Relaxed crystal structures

CrN (Fm-3m), relaxed in r2SCAN+U:
{"group": "Fm-3m", "cell": {"a": 4.167}, "sites": [["Cr", "4a", 0, 0, 0], ["N", "4b", 0.5, 0.5, 0.5]]}
